Relaxed surfaces of Y3Fe5O12 (Ia-3d)

Miller indices refer to the conventional cell with roughly a = 12.4 Å. A slab's termination, or an adsorbate's site, needn't be the most stable one. Unless it was free, the lattice is the bulk crystal's, which may come from another functional.

A (100) slab (40 Fe, 96 O and 24 Y atoms, net moment 40 μB), relaxed in r2SCAN+U with the first 60 atoms held:
160
Lattice="12.393 0 0 0 12.393 0 0 0 27.693" pbc="T T F"
O 11.688 1.868 11.965
O 0.705 4.329 11.965
O 6.901 8.064 11.965
O 5.492 10.525 11.965
Fe 0 0 12.297
Fe 6.197 0 12.297
Fe 3.098 1.549 12.297
Y 9.295 1.549 12.297
Y 3.098 4.647 12.297
Fe 9.295 4.647 12.297
Fe 0 6.197 12.297
Fe 6.197 6.197 12.297
Fe 3.098 7.746 12.297
Y 9.295 7.746 12.297
Y 3.098 10.844 12.297
Fe 9.295 10.844 12.297
O 6.901 1.868 12.629
O 5.492 4.329 12.629
O 11.688 8.064 12.629
O 0.705 10.525 12.629
O 4.329 0.332 13.002
O 8.064 5.865 13.002
O 1.868 6.529 13.002
O 10.525 12.061 13.002
O 2.393 2.766 13.528
O 10 3.43 13.528
O 3.803 8.963 13.528
O 8.59 9.627 13.528
Y 0 3.098 13.847
Fe 6.197 3.098 13.847
Fe 0 9.295 13.847
Y 6.197 9.295 13.847
O 0.332 0.705 14.165
O 12.061 5.492 14.165
O 5.865 6.901 14.165
O 6.529 11.688 14.165
O 8.963 1.231 14.691
O 3.43 4.966 14.691
O 9.627 7.427 14.691
O 2.766 11.162 14.691
O 4.966 2.393 15.064
O 7.427 3.803 15.064
O 1.231 8.59 15.064
O 11.162 10 15.064
Fe 1.549 0 15.396
Y 4.647 0 15.396
Fe 7.746 0 15.396
Y 10.844 0 15.396
Fe 3.098 3.098 15.396
Fe 9.295 3.098 15.396
Y 1.549 6.197 15.396
Fe 4.647 6.197 15.396
Y 7.746 6.197 15.396
Fe 10.844 6.197 15.396
Fe 3.098 9.295 15.396
Fe 9.295 9.295 15.396
O 11.162 2.393 15.728
O 1.231 3.803 15.728
O 7.427 8.59 15.728
O 4.966 10 15.728
Y 0 3.098 7.881
Y 6.197 9.295 7.881
O 12.138 0.902 8.001
O 0.256 5.295 8
O 6.451 7.098 8.001
O 5.94 11.492 8
O 3.367 1.256 8.598
O 9.025 4.942 8.597
O 2.83 7.452 8.598
O 9.564 11.138 8.597
O 7.514 2.234 8.905
O 4.878 3.962 8.906
O 11.076 8.43 8.905
O 1.318 10.159 8.906
Fe 10.861 0.01 9.087
Fe 1.532 6.187 9.087
Fe 7.728 6.206 9.087
Fe 4.665 12.384 9.087
Y 7.738 0.013 9.289
Fe 3.284 3.085 9.334
Fe 9.108 3.112 9.334
Y 4.655 6.183 9.289
Y 10.852 6.209 9.289
Fe 2.912 9.282 9.334
Fe 9.482 9.309 9.334
Y 1.541 12.38 9.289
O 1.308 2.621 9.479
O 11.085 3.577 9.478
O 4.889 8.818 9.479
O 7.505 9.773 9.478
O 9.673 1.214 9.91
O 2.72 4.983 9.912
O 8.916 7.411 9.91
O 3.476 11.18 9.912
O 5.824 0.662 10.42
O 6.568 5.535 10.421
O 0.373 6.858 10.42
O 12.021 11.732 10.421
Y 6.197 3.098 10.545
Y 0 9.294 10.545
Fe -0.001 3.099 10.773
Fe 6.197 9.295 10.773
O 3.855 2.764 11.125
O 8.537 3.433 11.124
O 2.341 8.96 11.125
O 10.052 9.63 11.124
O 1.853 0.364 11.569
O 10.54 5.832 11.568
O 4.344 6.561 11.569
O 8.049 12.029 11.568
O 2.802 1.203 16.095
O 9.595 4.998 16.075
O 3.395 7.399 16.095
O 8.995 11.194 16.075
O 6.504 0.776 16.57
O 5.894 5.466 16.585
O 12.085 6.972 16.57
O 0.303 11.662 16.585
Fe 0.011 3.086 17.02
Y 6.275 3.09 16.95
Fe 6.186 9.283 17.02
Y 12.315 9.286 16.95
O 3.786 3.46 17.244
O 2.411 9.656 17.244
O 8.569 2.782 17.25
O 10.021 8.978 17.25
O 1.828 5.818 17.903
O 4.369 12.014 17.903
O 10.586 0.325 18.035
O 11.694 4.464 17.993
O 8.003 6.522 18.035
O 6.895 10.66 17.993
O 0.806 1.8 18.09
O 5.39 7.997 18.09
Fe 0.085 0.016 18.362
Fe 6.301 0.043 18.353
Y 3.053 1.499 18.394
Fe 6.111 6.212 18.362
Fe 12.288 6.24 18.353
Y 3.144 7.695 18.394
Y 9.479 4.659 18.46
Y 9.111 10.855 18.46
Fe 3.097 4.618 18.563
Fe 3.1 10.814 18.563
Fe 9.27 1.635 18.67
Fe 9.319 7.831 18.67
O 5.467 1.777 18.9
O 0.729 7.973 18.9
O 6.511 4.326 18.987
O 12.079 10.523 18.987
O 7.991 0.344 19.134
O 4.306 5.892 19.138
O 10.598 6.541 19.134
O 1.89 12.089 19.138
O 9.636 3.008 19.756
O 8.954 9.205 19.756
O 3.4 3.245 19.898
Fe 5.274 3.324 19.861
O 2.797 9.441 19.898
Fe 0.923 9.521 19.861

A (110) slab (40 Fe, 96 O and 24 Y atoms, net moment 40 μB), relaxed in r2SCAN+U:
160
Lattice="10.7327 0 0 -3.5776 10.1189 0 0 0 32.8264" pbc="T T F"
O 6.16 1.696 7.822
Fe 5.145 0.264 7.905
O 3.289 0.241 7.959
O -0.193 7.025 7.997
O 1.889 3.301 8.311
O 5.177 8.978 8.268
O 9.449 3.605 8.515
Fe -0.895 8.536 8.618
Fe 1.956 1.507 8.705
O 2.218 6.015 8.82
Y 7.137 3.351 8.884
Y 6.116 7.231 8.887
O -2.694 8.392 8.894
Fe 3.082 4.437 9.117
O 4.954 4.817 9.111
Y 0.025 5.285 9.098
O 7.578 5.451 9.17
O 0.288 0.903 9.4
O 2.195 9.399 9.388
Fe -0.696 2.436 9.82
Fe 2.541 7.512 9.851
Y 4.421 9.943 9.916
O 8.251 2.032 10.312
O 2.666 1.601 10.418
O 4.333 7.649 10.424
O -0.434 8.9 10.492
O 5.751 2.763 10.8
Fe 8.009 5.828 10.915
Y -2.664 9.357 10.921
Fe 4.894 4.397 10.995
Y 4.49 0.626 11.103
O 0.237 3.438 11.099
O 3.005 4.239 11.128
O -0.875 6.035 11.132
O 6.941 7.339 11.074
O 1.728 7.004 11.396
O 5.862 9.588 11.728
O 6.662 0.527 11.884
Fe 1.881 2.61 11.903
Fe 0.016 7.625 12.009
Fe 7.275 2.438 12.076
O 7.717 4.437 12.146
Fe 5.344 7.618 12.152
O 5.016 5.619 12.39
O 1.018 0.913 12.634
O 3.544 1.811 12.879
O -1.665 8.375 12.862
O 0.842 9.317 12.856
Y -0.806 4.461 12.999
Fe 9.945 0.663 13.09
O 8.936 2.23 13.125
Y 2.737 5.711 13.051
O 3.725 7.914 13.232
Fe 2.672 9.452 13.239
O 1.428 3.783 13.48
O 0.47 6.372 13.569
O 6.377 2.758 13.845
O 6.267 7.416 13.927
Y 2.703 0.039 14.215
Fe -2.635 7.587 14.241
Fe 4.559 2.537 14.263
Y 6.316 5.073 14.281
O 4.135 4.302 14.645
O 8.495 5.788 14.556
O 9.529 0.071 14.818
O 3.157 10.111 14.913
Fe 0.995 3.205 15.231
Y 8.133 1.917 15.328
O -0.824 3.622 15.258
O 2.756 6.504 15.322
Fe 0.946 6.956 15.28
Y 4.529 8.227 15.372
O 4.124 1.326 15.618
O 1.345 1.408 15.625
O -2.212 8.813 15.586
O 0.581 8.753 15.681
O 7.342 3.948 16.179
O 5.304 6.165 16.184
Fe 0.056 0.02 16.381
Fe 5.422 0.02 16.445
Fe -1.72 5.057 16.388
Fe 3.647 5.057 16.439
O 1.975 3.948 16.648
O -0.063 6.165 16.643
O 5.947 8.753 17.145
O 9.491 1.326 17.208
O 6.712 1.408 17.201
O 3.154 8.813 17.241
Y 2.766 1.917 17.498
O 8.122 6.504 17.504
Fe 6.313 6.956 17.546
Y -0.837 8.227 17.454
Fe 6.362 3.205 17.596
O 4.543 3.622 17.568
O -2.209 10.111 17.913
O 4.162 0.071 18.008
O -1.231 4.302 18.182
O 3.128 5.788 18.271
Y 0.95 5.073 18.545
Y 8.069 0.039 18.611
Fe -0.807 2.537 18.563
Fe 2.731 7.587 18.585
O 0.901 7.416 18.899
O 1.011 2.758 18.981
O 6.794 3.783 19.346
O 5.837 6.372 19.257
O -1.642 7.914 19.595
Fe -2.694 9.452 19.588
Fe 4.579 0.663 19.737
O 3.57 2.23 19.701
Y 4.56 4.461 19.828
Y 8.104 5.711 19.776
O 8.911 1.811 19.947
O 3.702 8.375 19.964
O 6.209 9.317 19.97
O 6.384 0.913 20.192
O -0.35 5.619 20.436
O 2.351 4.437 20.681
Fe -0.023 7.618 20.675
Fe 1.909 2.438 20.75
Fe 5.382 7.625 20.818
O 1.296 0.527 20.942
Fe 7.247 2.61 20.923
O 0.495 9.588 21.098
O 7.094 7.004 21.43
Y 9.856 0.626 21.723
O 5.603 3.438 21.727
O 8.371 4.239 21.698
O 4.491 6.035 21.695
Fe -0.472 4.397 21.831
O 1.575 7.339 21.753
Fe 2.642 5.828 21.912
Y 2.702 9.357 21.905
O 0.384 2.763 22.026
O 4.932 8.9 22.335
O 8.033 1.601 22.408
O -1.034 7.649 22.402
O 2.885 2.032 22.515
Y -0.945 9.943 22.911
Fe 4.67 2.436 23.006
Fe 7.907 7.512 22.976
O 5.655 0.903 23.426
O -3.171 9.399 23.438
Fe 8.449 4.437 23.71
O -0.413 4.817 23.715
Y 5.391 5.285 23.728
O 2.211 5.451 23.656
Y 1.771 3.351 23.943
Y 0.749 7.231 23.939
O 2.672 8.392 23.933
O 7.584 6.015 24.006
Fe 7.322 1.507 24.122
Fe 4.471 8.536 24.208
O 4.083 3.605 24.312
O 7.256 3.301 24.515
O -0.19 8.978 24.558
O 5.173 7.025 24.83
O 8.655 0.241 24.867
Fe 10.511 0.264 24.921
O 0.794 1.696 25.004

A (100) slab (40 Fe, 96 O and 24 Y atoms, net moment 44 μB), relaxed in r2SCAN+U with the first 64 atoms held:
160
Lattice="12.393 0 0 0 12.393 0 0 0 27.3745" pbc="T T F"
O 8.963 1.231 11.592
O 3.43 4.966 11.592
O 9.627 7.427 11.592
O 2.766 11.162 11.592
O 4.966 2.393 11.965
O 7.427 3.803 11.965
O 1.231 8.59 11.965
O 11.162 10 11.965
Fe 1.549 0 12.297
Y 4.647 0 12.297
Fe 7.746 0 12.297
Y 10.844 0 12.297
Fe 3.098 3.098 12.297
Fe 9.295 3.098 12.297
Y 1.549 6.197 12.297
Fe 4.647 6.197 12.297
Y 7.746 6.197 12.297
Fe 10.844 6.197 12.297
Fe 3.098 9.295 12.297
Fe 9.295 9.295 12.297
O 11.162 2.393 12.629
O 1.231 3.803 12.629
O 7.427 8.59 12.629
O 4.966 10 12.629
O 2.766 1.231 13.002
O 9.627 4.966 13.002
O 3.43 7.427 13.002
O 8.963 11.162 13.002
O 6.529 0.705 13.528
O 5.865 5.492 13.528
O 12.061 6.901 13.528
O 0.332 11.688 13.528
Fe 0 3.098 13.847
Y 6.197 3.098 13.847
Y 0 9.295 13.847
Fe 6.197 9.295 13.847
O 8.59 2.766 14.165
O 3.803 3.43 14.165
O 10 8.963 14.165
O 2.393 9.627 14.165
O 10.525 0.332 14.691
O 1.868 5.865 14.691
O 8.064 6.529 14.691
O 4.329 12.061 14.691
O 0.705 1.868 15.064
O 11.688 4.329 15.064
O 5.492 8.064 15.064
O 6.901 10.525 15.064
Fe 0 0 15.396
Fe 6.197 0 15.396
Y 3.098 1.549 15.396
Fe 9.295 1.549 15.396
Fe 3.098 4.647 15.396
Y 9.295 4.647 15.396
Fe 0 6.197 15.396
Fe 6.197 6.197 15.396
Y 3.098 7.746 15.396
Fe 9.295 7.746 15.396
Fe 3.098 10.844 15.396
Y 9.295 10.844 15.396
O 5.492 1.868 15.728
O 6.901 4.329 15.728
O 0.705 8.064 15.728
O 11.688 10.525 15.728
Fe 0 3.098 7.732
Fe 6.197 9.295 7.732
Y 6.197 3.098 7.921
Y 0 9.295 7.921
O 3.999 2.832 7.969
O 8.394 3.364 7.969
O 2.198 9.029 7.969
O 10.195 9.561 7.969
O 11.382 1.765 8.417
O 1.011 4.432 8.417
O 7.208 7.961 8.417
O 5.185 10.629 8.417
O 1.814 0.345 8.469
O 10.579 5.852 8.469
O 4.383 6.541 8.469
O 8.01 12.048 8.469
Fe 3.096 1.577 9.076
Fe 9.297 4.62 9.076
Fe 3.1 7.773 9.076
Fe 9.293 10.816 9.076
Fe 12.368 0.179 9.204
Fe 0.025 6.018 9.204
Fe 6.222 6.375 9.204
Fe 6.171 12.214 9.204
Y 9.17 1.523 9.288
Y 3.223 4.674 9.288
Y 9.419 7.719 9.288
Y 2.974 10.87 9.288
O 6.773 1.816 9.517
O 5.62 4.38 9.517
O 11.816 8.013 9.517
O 0.577 10.577 9.517
O 4.269 0.312 9.85
O 8.124 5.885 9.85
O 1.927 6.508 9.85
O 10.466 12.081 9.85
O 2.37 2.793 10.362
O 10.023 3.403 10.362
O 3.826 8.99 10.362
O 8.567 9.6 10.362
Y 0 3.098 10.85
Fe 6.197 3.098 10.797
Fe 0 9.295 10.797
Y 6.197 9.295 10.85
O 0.305 0.785 11.106
O 12.088 5.411 11.106
O 5.892 6.982 11.106
O 6.501 11.608 11.106
O 8.092 0.297 16.066
O 4.301 5.899 16.066
O 10.497 6.494 16.066
O 1.896 12.096 16.066
O 10.058 2.796 16.52
O 2.336 3.401 16.52
O 8.532 8.993 16.52
O 3.861 9.597 16.52
Fe 6.197 3.098 17.032
Fe 0 9.295 17.032
Y 0 3.098 17.114
Y 6.197 9.295 17.114
O 12.074 0.709 17.223
O 0.319 5.488 17.223
O 6.515 6.905 17.223
O 5.878 11.685 17.223
O 3.554 1.283 17.874
O 8.839 4.913 17.874
O 2.643 7.48 17.874
O 9.75 11.11 17.874
O 7.645 2.436 17.973
O 4.748 3.761 17.973
O 10.945 8.632 17.973
O 1.448 9.957 17.973
Fe 3.047 3.091 18.327
Fe 9.346 3.106 18.327
Fe 3.15 9.287 18.327
Fe 9.243 9.302 18.327
Y 7.802 0.083 18.426
Y 4.591 6.114 18.426
Y 10.787 6.279 18.426
Y 1.606 12.31 18.426
Fe 10.963 0.064 18.609
Fe 1.43 6.133 18.609
Fe 7.627 6.26 18.609
Fe 4.766 12.329 18.609
O 1.466 2.373 18.734
O 10.927 3.824 18.734
O 4.73 8.569 18.734
O 7.663 10.02 18.734
O 9.658 1.368 18.981
O 2.735 4.829 18.981
O 8.932 7.564 18.981
O 3.461 11.025 18.981
O 6.094 0.423 19.656
O 6.299 5.774 19.656
O 0.103 6.619 19.656
O 12.29 11.97 19.656
